Relaxed structures from a DFT study of C at the Σ7 (0001) twist grain boundary in hcp Ru

They can include metastable forms and reference structures, such as a clean host or a free molecule. Learned potentials proposed many of the starting structures, and made any amorphous part.

A periodic cell (1 C and 252 Ru atoms), relaxed in r2SCAN with the first 42 atoms held:
253
Lattice="12.3917 0 0 -6.1959 10.7316 0 0 0 25.8435" pbc="T T T"
Ru 8.261 0 1.094
Ru 2.065 3.577 1.094
Ru -4.131 7.154 1.094
Ru 5.596 0.525 1.155
Ru 2.943 1.006 1.155
Ru 0.365 1.547 1.186
Ru 10.049 2.046 1.155
Ru 7.354 2.487 1.186
Ru 4.674 3.119 1.186
Ru -0.6 4.102 1.155
Ru 9.139 4.584 1.155
Ru 6.561 5.124 1.186
Ru 3.853 5.623 1.155
Ru 1.158 6.065 1.186
Ru -1.523 6.697 1.186
Ru 5.596 7.679 1.155
Ru 2.943 8.161 1.155
Ru 0.365 8.702 1.186
Ru -2.343 9.2 1.155
Ru -5.039 9.642 1.186
Ru 4.674 10.274 1.186
Ru 4.131 0 24.749
Ru 6.796 0.525 24.688
Ru 9.449 1.006 24.688
Ru -0.365 1.547 24.658
Ru 2.343 2.046 24.688
Ru 5.038 2.487 24.658
Ru 7.718 3.119 24.658
Ru -2.065 3.577 24.749
Ru 0.6 4.102 24.688
Ru 3.253 4.584 24.688
Ru 5.831 5.124 24.658
Ru 8.539 5.623 24.688
Ru -1.158 6.065 24.658
Ru 1.522 6.697 24.658
Ru 4.131 7.154 24.749
Ru 6.796 7.679 24.688
Ru -2.943 8.161 24.688
Ru -0.365 8.702 24.658
Ru 2.343 9.2 24.688
Ru 5.038 9.642 24.658
Ru -4.674 10.274 24.658
Ru 1.488 7.653 3.249
Ru 4.13 0.001 3.298
Ru 1.486 0.494 3.254
Ru 11.222 1.036 3.252
Ru 8.561 1.523 3.253
Ru 5.88 2.042 3.255
Ru 3.238 2.55 3.256
Ru 0.594 3.073 3.253
Ru 10.325 3.573 3.297
Ru 7.679 4.069 3.253
Ru 5.025 4.616 3.254
Ru 2.372 5.102 3.251
Ru -0.311 5.621 3.256
Ru -2.963 6.13 3.256
Ru 6.783 6.651 3.252
Ru 4.13 7.154 3.298
Ru -1.172 8.197 3.252
Ru -3.829 8.685 3.252
Ru 5.881 9.196 3.255
Ru 3.237 9.705 3.256
Ru 0.591 10.23 3.256
Ru 8.25 7.162 5.343
Ru 5.604 0.505 5.383
Ru 2.953 1.021 5.383
Ru 0.306 1.528 5.386
Ru 10.03 2.031 5.364
Ru 7.37 2.544 5.387
Ru 4.719 3.07 5.394
Ru 2.07 3.574 5.359
Ru -0.584 4.078 5.367
Ru 9.139 4.593 5.369
Ru 6.494 5.107 5.386
Ru 3.837 5.621 5.381
Ru 1.196 6.131 5.362
Ru -1.476 6.658 5.373
Ru 5.603 7.658 5.38
Ru 2.953 8.177 5.381
Ru 0.303 8.689 5.384
Ru -2.361 9.204 5.375
Ru -5.019 9.702 5.393
Ru 4.72 10.222 5.392
Ru 2.065 10.729 5.365
Ru 1.476 0.506 7.532
Ru 11.215 1.018 7.532
Ru 8.557 1.525 7.545
Ru 5.896 2.034 7.533
Ru 3.246 2.556 7.545
Ru 0.623 3.037 7.526
Ru 10.305 3.466 7.524
Ru 7.631 4.062 7.519
Ru 5.025 4.602 7.533
Ru 2.359 5.108 7.544
Ru -0.201 5.655 7.491
Ru -3.028 6.2 7.499
Ru 6.786 6.642 7.545
Ru 1.48 7.654 7.534
Ru -1.171 8.221 7.517
Ru -3.837 8.681 7.544
Ru 5.893 9.186 7.53
Ru 3.248 9.708 7.542
Ru 0.588 10.212 7.545
Ru 4.123 7.154 7.56
Ru -2.072 10.729 7.563
C -1.762 5.11 8.587
Ru 2.062 3.569 9.629
Ru 8.234 7.173 9.649
Ru 2.066 10.727 9.627
Ru 5.602 0.494 9.672
Ru 2.959 1.026 9.672
Ru 0.32 1.531 9.675
Ru 10.018 2.006 9.694
Ru 7.367 2.533 9.676
Ru 4.714 3.075 9.672
Ru -0.518 4.005 9.72
Ru 9.062 4.562 9.716
Ru 6.512 5.099 9.68
Ru 3.825 5.62 9.67
Ru 1.203 6.119 9.697
Ru -1.473 6.752 9.721
Ru 5.598 7.645 9.671
Ru 2.956 8.18 9.673
Ru 0.309 8.682 9.678
Ru -2.365 9.202 9.679
Ru -5.024 9.686 9.671
Ru 4.716 10.226 9.673
Ru 1.526 0.45 11.739
Ru 5.826 2.023 11.742
Ru 5.03 4.656 11.741
Ru 5.833 9.174 11.741
Ru 4.128 0.002 11.836
Ru 11.238 1.069 11.751
Ru 8.54 1.521 11.784
Ru 3.258 2.567 11.774
Ru 0.612 3.022 11.822
Ru 7.699 4.007 11.794
Ru 2.354 5.103 11.784
Ru -0.36 5.605 11.772
Ru -2.956 6.15 11.797
Ru 6.789 6.623 11.78
Ru 4.125 7.145 11.83
Ru 1.53 7.61 11.756
Ru -1.151 8.268 11.789
Ru -3.865 8.686 11.783
Ru 3.253 9.72 11.771
Ru 0.603 10.206 11.773
Ru 10.323 3.557 11.868
Ru 8.255 0 14.025
Ru 2.065 3.578 14.03
Ru -4.135 7.163 14.027
Ru 10.865 0.461 14.12
Ru 1.153 1.093 14.117
Ru 3.852 1.535 14.087
Ru 6.556 2.032 14.118
Ru 9.133 2.573 14.09
Ru -0.602 3.054 14.098
Ru 4.673 4.043 14.119
Ru 7.348 4.674 14.133
Ru -2.342 5.108 14.09
Ru 0.363 5.608 14.123
Ru 2.938 6.155 14.086
Ru 5.59 6.631 14.089
Ru -1.529 7.608 14.127
Ru 1.151 8.247 14.12
Ru 3.851 8.689 14.085
Ru 6.558 9.188 14.116
Ru -3.255 9.732 14.088
Ru -0.602 10.212 14.088
Ru 4.129 0.003 16.228
Ru 6.786 0.504 16.187
Ru 9.43 1.028 16.189
Ru -0.317 1.535 16.188
Ru 2.367 2.052 16.187
Ru 5.023 2.541 16.185
Ru 7.679 3.085 16.189
Ru 10.322 3.58 16.234
Ru 0.59 4.082 16.192
Ru 3.235 4.607 16.189
Ru 5.877 5.117 16.19
Ru 8.565 5.632 16.192
Ru -1.171 6.114 16.19
Ru 1.484 6.663 16.188
Ru 4.128 7.158 16.228
Ru 6.784 7.659 16.187
Ru -2.963 8.184 16.189
Ru -0.317 8.692 16.188
Ru 2.366 9.208 16.186
Ru 5.023 9.695 16.185
Ru -4.713 10.24 16.186
Ru 8.259 0.002 18.294
Ru 10.91 0.507 18.322
Ru 1.175 1.029 18.321
Ru 3.832 1.533 18.31
Ru 6.494 2.046 18.321
Ru 9.146 2.555 18.312
Ru -0.593 3.069 18.312
Ru 2.064 3.579 18.294
Ru 4.714 4.085 18.321
Ru 7.37 4.607 18.323
Ru -2.364 5.11 18.314
Ru 0.3 5.623 18.325
Ru 2.951 6.134 18.311
Ru 5.602 6.649 18.311
Ru 8.258 7.157 18.294
Ru -1.481 7.661 18.322
Ru 1.175 8.184 18.321
Ru 3.832 8.687 18.31
Ru 6.495 9.2 18.321
Ru -3.245 9.711 18.311
Ru -0.594 10.225 18.31
Ru 4.129 0.001 20.484
Ru 6.786 0.51 20.468
Ru 9.437 1.024 20.468
Ru -0.302 1.534 20.457
Ru 2.361 2.047 20.468
Ru 5.018 2.551 20.457
Ru 7.673 3.073 20.457
Ru -2.067 3.578 20.485
Ru 0.591 4.087 20.468
Ru 3.242 4.601 20.469
Ru 5.893 5.112 20.457
Ru 8.557 5.625 20.468
Ru -1.178 6.128 20.457
Ru 1.478 6.651 20.458
Ru 4.13 7.156 20.484
Ru 6.786 7.665 20.468
Ru -2.954 8.179 20.468
Ru -0.303 8.689 20.457
Ru 2.361 9.202 20.468
Ru 5.018 9.705 20.457
Ru -4.718 10.228 20.457
Ru 8.26 0 22.549
Ru 2.064 3.577 22.55
Ru -4.132 7.154 22.549
Ru 10.905 0.495 22.591
Ru 1.17 1.039 22.592
Ru 3.826 1.527 22.59
Ru 6.509 2.043 22.591
Ru 9.154 2.551 22.59
Ru -0.593 3.076 22.59
Ru 4.709 4.072 22.591
Ru 7.366 4.616 22.592
Ru -2.37 5.104 22.59
Ru 0.313 5.62 22.592
Ru 2.958 6.129 22.591
Ru 5.603 6.653 22.591
Ru -1.487 7.649 22.591
Ru 1.169 8.194 22.592
Ru 3.826 8.681 22.591
Ru 6.509 9.198 22.592
Ru -3.238 9.706 22.591
Ru -0.593 10.231 22.59

A periodic cell (1 C and 252 Ru atoms), relaxed in r2SCAN with the first 42 atoms held:
253
Lattice="12.3917 0 0 -6.1959 10.7316 0 0 0 25.8435" pbc="T T T"
Ru 8.261 0 1.094
Ru 2.065 3.577 1.094
Ru -4.131 7.154 1.094
Ru 5.596 0.525 1.155
Ru 2.943 1.006 1.155
Ru 0.365 1.547 1.186
Ru 10.049 2.046 1.155
Ru 7.354 2.487 1.186
Ru 4.674 3.119 1.186
Ru -0.6 4.102 1.155
Ru 9.139 4.584 1.155
Ru 6.561 5.124 1.186
Ru 3.853 5.623 1.155
Ru 1.158 6.065 1.186
Ru -1.523 6.697 1.186
Ru 5.596 7.679 1.155
Ru 2.943 8.161 1.155
Ru 0.365 8.702 1.186
Ru -2.343 9.2 1.155
Ru -5.039 9.642 1.186
Ru 4.674 10.274 1.186
Ru 4.131 0 24.749
Ru 6.796 0.525 24.688
Ru 9.449 1.006 24.688
Ru -0.365 1.547 24.658
Ru 2.343 2.046 24.688
Ru 5.038 2.487 24.658
Ru 7.718 3.119 24.658
Ru -2.065 3.577 24.749
Ru 0.6 4.102 24.688
Ru 3.253 4.584 24.688
Ru 5.831 5.124 24.658
Ru 8.539 5.623 24.688
Ru -1.158 6.065 24.658
Ru 1.522 6.697 24.658
Ru 4.131 7.154 24.749
Ru 6.796 7.679 24.688
Ru -2.943 8.161 24.688
Ru -0.365 8.702 24.658
Ru 2.343 9.2 24.688
Ru 5.038 9.642 24.658
Ru -4.674 10.274 24.658
Ru 4.129 0.001 3.298
Ru 1.484 0.497 3.254
Ru 11.22 1.041 3.255
Ru 8.565 1.523 3.252
Ru 5.876 2.041 3.25
Ru 3.234 2.551 3.256
Ru 0.592 3.076 3.256
Ru -2.064 3.576 3.294
Ru 7.679 4.07 3.256
Ru 5.021 4.616 3.252
Ru 2.366 5.104 3.256
Ru -0.311 5.62 3.251
Ru -2.958 6.131 3.254
Ru 6.784 6.656 3.255
Ru 4.125 7.154 3.293
Ru 1.484 7.65 3.254
Ru -1.17 8.199 3.251
Ru -3.829 8.685 3.254
Ru 5.879 9.203 3.252
Ru 3.235 9.706 3.255
Ru 0.591 10.23 3.255
Ru 5.602 0.508 5.382
Ru 2.951 1.022 5.383
Ru 0.3 1.537 5.395
Ru 10.032 2.046 5.376
Ru 7.369 2.532 5.361
Ru 4.711 3.07 5.386
Ru 2.066 3.578 5.367
Ru -0.59 4.085 5.376
Ru 9.155 4.595 5.366
Ru 6.487 5.108 5.374
Ru 3.83 5.622 5.374
Ru 1.179 6.127 5.393
Ru -1.463 6.656 5.361
Ru -4.129 7.164 5.35
Ru 5.592 7.674 5.357
Ru 2.949 8.175 5.38
Ru 0.301 8.691 5.391
Ru -2.363 9.205 5.375
Ru -5.02 9.71 5.386
Ru 4.715 10.228 5.393
Ru 2.067 10.73 5.363
Ru 1.469 0.51 7.533
Ru 11.208 1.035 7.533
Ru 8.551 1.528 7.544
Ru 5.892 2.045 7.532
Ru 3.242 2.551 7.547
Ru 0.591 3.076 7.546
Ru -2.038 3.553 7.547
Ru 7.647 3.968 7.492
Ru 4.976 4.592 7.519
Ru 2.366 5.11 7.546
Ru -0.304 5.626 7.533
Ru -2.842 6.179 7.497
Ru 6.699 6.718 7.5
Ru 1.47 7.665 7.531
Ru -1.177 8.185 7.534
Ru -3.831 8.73 7.528
Ru 5.889 9.198 7.533
Ru 3.239 9.704 7.542
Ru 0.594 10.226 7.541
Ru 4.125 7.158 7.564
Ru -2.071 10.728 7.562
C 7.975 5.61 8.553
Ru 2.066 3.578 9.629
Ru 2.068 10.729 9.628
Ru 5.601 0.505 9.671
Ru 2.952 1.024 9.672
Ru 0.309 1.542 9.673
Ru 10.02 2.055 9.672
Ru 7.355 2.501 9.694
Ru 4.703 3.089 9.682
Ru -0.598 4.079 9.676
Ru 9.211 4.552 9.726
Ru 6.428 5.082 9.723
Ru 3.83 5.624 9.676
Ru 1.165 6.115 9.672
Ru -1.455 6.678 9.695
Ru -4.121 7.242 9.676
Ru 5.572 7.682 9.695
Ru 2.949 8.178 9.672
Ru 0.309 8.696 9.673
Ru -2.378 9.207 9.676
Ru -5.027 9.697 9.675
Ru 4.706 10.237 9.671
Ru 1.512 0.47 11.74
Ru 11.231 1.087 11.74
Ru 1.509 7.614 11.74
Ru 4.126 0.006 11.834
Ru 8.536 1.524 11.783
Ru 5.82 2.026 11.754
Ru 3.243 2.568 11.774
Ru 0.597 3.054 11.777
Ru 7.711 4.003 11.783
Ru 5.01 4.67 11.794
Ru 2.333 5.111 11.773
Ru -0.363 5.609 11.754
Ru -2.927 6.162 11.803
Ru 6.777 6.647 11.8
Ru 4.12 7.163 11.845
Ru -1.159 8.258 11.753
Ru -3.866 8.703 11.811
Ru 5.817 9.199 11.754
Ru 3.247 9.721 11.77
Ru 0.597 10.211 11.772
Ru 10.327 3.57 11.88
Ru 2.07 3.577 14.026
Ru -4.127 7.15 14.027
Ru 2.07 10.727 14.026
Ru 10.878 0.456 14.116
Ru 1.162 1.084 14.117
Ru 3.859 1.529 14.086
Ru 6.565 2.026 14.12
Ru 9.145 2.567 14.089
Ru -0.59 3.046 14.095
Ru 4.682 4.029 14.139
Ru 7.354 4.673 14.122
Ru -2.338 5.106 14.095
Ru 0.37 5.605 14.12
Ru 2.945 6.143 14.089
Ru 5.594 6.622 14.092
Ru -1.518 7.606 14.118
Ru 1.163 8.239 14.116
Ru 3.86 8.685 14.086
Ru 6.571 9.178 14.12
Ru -3.24 9.728 14.101
Ru -0.595 10.206 14.086
Ru 4.137 0 16.23
Ru 6.793 0.499 16.186
Ru 9.437 1.022 16.186
Ru -0.31 1.53 16.187
Ru 2.373 2.049 16.187
Ru 5.03 2.532 16.191
Ru 7.686 3.082 16.187
Ru -2.06 3.573 16.232
Ru 0.597 4.076 16.188
Ru 3.238 4.601 16.191
Ru 5.887 5.111 16.195
Ru 8.569 5.626 16.192
Ru -1.165 6.113 16.189
Ru 1.49 6.659 16.186
Ru 4.133 7.154 16.231
Ru 6.79 7.653 16.193
Ru -2.953 8.177 16.189
Ru -0.309 8.687 16.185
Ru 2.374 9.203 16.186
Ru 5.031 9.691 16.185
Ru -4.706 10.235 16.187
Ru 10.916 0.503 18.322
Ru 1.181 1.025 18.321
Ru 3.836 1.529 18.311
Ru 6.501 2.041 18.323
Ru 9.151 2.551 18.31
Ru -0.588 3.066 18.312
Ru 2.068 3.575 18.295
Ru 4.719 4.08 18.323
Ru 7.376 4.602 18.325
Ru -2.358 5.106 18.313
Ru 0.305 5.619 18.322
Ru 2.955 6.13 18.312
Ru 5.606 6.644 18.314
Ru -4.128 7.153 18.295
Ru -1.475 7.658 18.32
Ru 1.18 8.181 18.321
Ru 3.837 8.684 18.311
Ru 6.5 9.197 18.323
Ru -3.24 9.707 18.311
Ru -0.588 10.22 18.31
Ru 2.068 10.729 18.294
Ru 6.789 0.508 20.467
Ru 9.441 1.021 20.468
Ru -0.299 1.532 20.456
Ru 2.364 2.045 20.469
Ru 5.021 2.548 20.458
Ru 7.677 3.07 20.458
Ru -2.063 3.576 20.485
Ru 0.593 4.085 20.468
Ru 3.245 4.599 20.468
Ru 5.897 5.109 20.457
Ru 8.56 5.622 20.468
Ru -1.175 6.126 20.457
Ru 1.481 6.648 20.457
Ru 4.132 7.153 20.485
Ru 6.789 7.663 20.468
Ru -2.951 8.176 20.469
Ru -0.299 8.687 20.457
Ru 2.364 9.199 20.468
Ru 5.021 9.703 20.457
Ru -4.715 10.225 20.457
Ru -2.063 10.73 20.484
Ru 2.066 3.576 22.549
Ru -4.13 7.153 22.55
Ru 2.066 10.73 22.55
Ru 10.907 0.493 22.592
Ru 1.171 1.038 22.591
Ru 3.828 1.525 22.591
Ru 6.511 2.042 22.592
Ru 9.156 2.55 22.59
Ru -0.591 3.075 22.59
Ru 4.711 4.071 22.592
Ru 7.367 4.615 22.592
Ru -2.368 5.103 22.59
Ru 0.315 5.62 22.592
Ru 2.96 6.127 22.591
Ru 5.605 6.652 22.59
Ru -1.485 7.648 22.591
Ru 1.171 8.193 22.592
Ru 3.828 8.68 22.591
Ru 6.511 9.197 22.592
Ru -3.236 9.705 22.591
Ru -0.591 10.229 22.59

A periodic cell (1 C and 251 Ru atoms), relaxed in r2SCAN with the first 42 atoms held:
252
Lattice="12.3917 0 0 -6.1959 10.7316 0 0 0 25.8435" pbc="T T T"
Ru 8.261 0 1.094
Ru 2.065 3.577 1.094
Ru -4.131 7.154 1.094
Ru 5.596 0.525 1.155
Ru 2.943 1.006 1.155
Ru 0.365 1.547 1.186
Ru 10.049 2.046 1.155
Ru 7.354 2.487 1.186
Ru 4.674 3.119 1.186
Ru -0.6 4.102 1.155
Ru 9.139 4.584 1.155
Ru 6.561 5.124 1.186
Ru 3.853 5.623 1.155
Ru 1.158 6.065 1.186
Ru -1.523 6.697 1.186
Ru 5.596 7.679 1.155
Ru 2.943 8.161 1.155
Ru 0.365 8.702 1.186
Ru -2.343 9.2 1.155
Ru -5.039 9.642 1.186
Ru 4.674 10.274 1.186
Ru 4.131 0 24.749
Ru 6.796 0.525 24.688
Ru 9.449 1.006 24.688
Ru -0.365 1.547 24.658
Ru 2.343 2.046 24.688
Ru 5.038 2.487 24.658
Ru 7.718 3.119 24.658
Ru -2.065 3.577 24.749
Ru 0.6 4.102 24.688
Ru 3.253 4.584 24.688
Ru 5.831 5.124 24.658
Ru 8.539 5.623 24.688
Ru -1.158 6.065 24.658
Ru 1.522 6.697 24.658
Ru 4.131 7.154 24.749
Ru 6.796 7.679 24.688
Ru -2.943 8.161 24.688
Ru -0.365 8.702 24.658
Ru 2.343 9.2 24.688
Ru 5.038 9.642 24.658
Ru -4.674 10.274 24.658
Ru 4.145 0 3.301
Ru 1.5 0.495 3.256
Ru 11.234 1.04 3.256
Ru 8.578 1.529 3.258
Ru 5.896 2.044 3.256
Ru 3.251 2.551 3.255
Ru 0.607 3.076 3.259
Ru -2.05 3.578 3.303
Ru 7.697 4.072 3.256
Ru 5.04 4.617 3.255
Ru 2.384 5.106 3.258
Ru -0.301 5.621 3.257
Ru -2.946 6.129 3.26
Ru 6.804 6.654 3.258
Ru 4.147 7.155 3.299
Ru 1.5 7.651 3.257
Ru -1.158 8.194 3.257
Ru -3.814 8.683 3.258
Ru 5.895 9.199 3.255
Ru 3.251 9.707 3.258
Ru 0.607 10.232 3.257
Ru 8.29 0.002 5.367
Ru 5.635 0.509 5.384
Ru 2.985 1.022 5.384
Ru 0.333 1.534 5.392
Ru 10.061 2.049 5.385
Ru 7.405 2.552 5.398
Ru 4.748 3.073 5.393
Ru 2.095 3.578 5.364
Ru -0.561 4.086 5.382
Ru 9.18 4.601 5.384
Ru 6.531 5.111 5.393
Ru 3.868 5.623 5.38
Ru 1.209 6.128 5.391
Ru -1.448 6.651 5.395
Ru -4.1 7.155 5.369
Ru 5.638 7.665 5.38
Ru 2.984 8.179 5.381
Ru 0.331 8.69 5.389
Ru -2.329 9.2 5.385
Ru -4.987 9.704 5.394
Ru 4.749 10.229 5.392
Ru 1.528 0.506 7.532
Ru 11.26 1.032 7.53
Ru 8.608 1.533 7.546
Ru 5.943 2.045 7.531
Ru 3.292 2.557 7.54
Ru 0.639 3.072 7.542
Ru 7.728 4.086 7.538
Ru 5.07 4.606 7.53
Ru 2.415 5.102 7.534
Ru -0.253 5.623 7.524
Ru -2.901 6.129 7.548
Ru 6.837 6.647 7.547
Ru 4.18 7.158 7.549
Ru 1.523 7.672 7.523
Ru -1.125 8.179 7.542
Ru -3.785 8.684 7.548
Ru 5.943 9.2 7.532
Ru 3.291 9.716 7.539
Ru 0.636 10.223 7.547
Ru -2.022 3.587 7.566
Ru -2.02 10.726 7.563
Ru 8.317 0.002 9.628
Ru 2.126 3.569 9.629
Ru -4.066 7.148 9.634
Ru 3.021 8.189 9.648
Ru 5.659 0.501 9.662
Ru 3.025 1.032 9.665
Ru 0.377 1.537 9.656
Ru 10.095 2.061 9.68
Ru 7.437 2.54 9.673
Ru 4.772 3.087 9.662
Ru -0.525 4.076 9.702
Ru 9.216 4.613 9.688
Ru 6.577 5.108 9.67
Ru 3.9 5.631 9.653
Ru 1.26 6.125 9.665
Ru -1.414 6.658 9.72
Ru 5.665 7.654 9.664
Ru 0.378 8.693 9.681
Ru -2.3 9.193 9.684
Ru -4.96 9.696 9.67
Ru 4.769 10.241 9.664
C -0.209 5.624 10.984
Ru 1.587 0.482 11.733
Ru 11.316 1.082 11.734
Ru 5.916 2.038 11.724
Ru 5.097 4.678 11.739
Ru 1.617 7.636 11.747
Ru 5.911 9.192 11.726
Ru 8.643 1.547 11.769
Ru 3.327 2.598 11.767
Ru 0.678 3.005 11.804
Ru 7.792 4.024 11.751
Ru 2.471 5.096 11.76
Ru -2.887 6.159 11.824
Ru 6.89 6.616 11.784
Ru 4.17 7.155 11.813
Ru -1.079 8.268 11.8
Ru -3.793 8.688 11.761
Ru 3.305 9.714 11.765
Ru 0.641 10.218 11.772
Ru -1.996 10.691 11.831
Ru -2.02 3.576 11.886
Ru -0.056 5.579 12.906
Ru 2 3.583 13.992
Ru 8.212 7.153 14.034
Ru 1.995 10.683 14.018
Ru 10.796 0.469 14.101
Ru 1.077 1.077 14.111
Ru 3.749 1.543 14.079
Ru 6.475 2.029 14.118
Ru 9.068 2.585 14.094
Ru -0.661 3.046 14.068
Ru 4.592 4.028 14.104
Ru 7.288 4.668 14.108
Ru -2.441 5.091 14.12
Ru 2.839 6.16 14.053
Ru 5.502 6.61 14.06
Ru -1.6 7.597 14.13
Ru 1.068 8.213 14.091
Ru 3.79 8.686 14.085
Ru 6.481 9.183 14.12
Ru -3.311 9.716 14.082
Ru -0.648 10.198 14.078
Ru 4.073 0.001 16.217
Ru 6.729 0.497 16.183
Ru 9.366 1.022 16.182
Ru -0.376 1.534 16.179
Ru 2.297 2.052 16.165
Ru 4.957 2.537 16.172
Ru 7.615 3.08 16.184
Ru 10.275 3.573 16.227
Ru 0.52 4.119 16.169
Ru 3.158 4.614 16.166
Ru 5.817 5.106 16.179
Ru 8.486 5.629 16.19
Ru -1.212 6.101 16.19
Ru 1.385 6.628 16.156
Ru 4.068 7.146 16.206
Ru 6.718 7.648 16.184
Ru -3.027 8.185 16.192
Ru -0.379 8.675 16.181
Ru 2.302 9.193 16.163
Ru 4.963 9.7 16.174
Ru -4.768 10.232 16.183
Ru 10.863 0.505 18.312
Ru 1.128 1.026 18.31
Ru 3.782 1.53 18.299
Ru 6.446 2.041 18.315
Ru 9.097 2.551 18.305
Ru -0.629 3.069 18.3
Ru 2.01 3.576 18.278
Ru 4.663 4.082 18.306
Ru 7.32 4.6 18.316
Ru -2.414 5.11 18.305
Ru 0.251 5.619 18.307
Ru 2.894 6.134 18.296
Ru 5.551 6.641 18.3
Ru 8.207 7.156 18.294
Ru -1.531 7.653 18.318
Ru 1.131 8.17 18.303
Ru 3.785 8.682 18.292
Ru 6.446 9.197 18.315
Ru -3.291 9.71 18.306
Ru -0.639 10.221 18.3
Ru 2.017 10.725 18.284
Ru 4.985 2.549 20.447
Ru 3.209 4.599 20.444
Ru 1.446 6.65 20.45
Ru -0.33 8.685 20.439
Ru 6.757 0.507 20.461
Ru 9.408 1.021 20.462
Ru -0.333 1.531 20.453
Ru 2.331 2.046 20.46
Ru 7.643 3.071 20.452
Ru 10.296 3.575 20.466
Ru 0.561 4.085 20.463
Ru 5.86 5.11 20.453
Ru 8.524 5.621 20.463
Ru -1.207 6.124 20.453
Ru 4.099 7.153 20.478
Ru 6.753 7.663 20.465
Ru -2.984 8.177 20.463
Ru 2.33 9.197 20.459
Ru 4.987 9.702 20.451
Ru -4.749 10.226 20.453
Ru -2.096 10.73 20.478
Ru 2.049 3.577 22.545
Ru 8.243 7.153 22.546
Ru 2.048 10.73 22.545
Ru 10.891 0.493 22.588
Ru 1.156 1.038 22.589
Ru 3.812 1.527 22.587
Ru 6.494 2.042 22.588
Ru 9.14 2.551 22.586
Ru -0.608 3.075 22.588
Ru 4.692 4.071 22.586
Ru 7.35 4.614 22.589
Ru -2.384 5.104 22.59
Ru 0.298 5.619 22.58
Ru 2.942 6.125 22.589
Ru 5.586 6.652 22.587
Ru -1.501 7.647 22.59
Ru 1.155 8.191 22.591
Ru 3.812 8.681 22.587
Ru 6.495 9.197 22.589
Ru -3.252 9.703 22.587
Ru -0.608 10.228 22.584
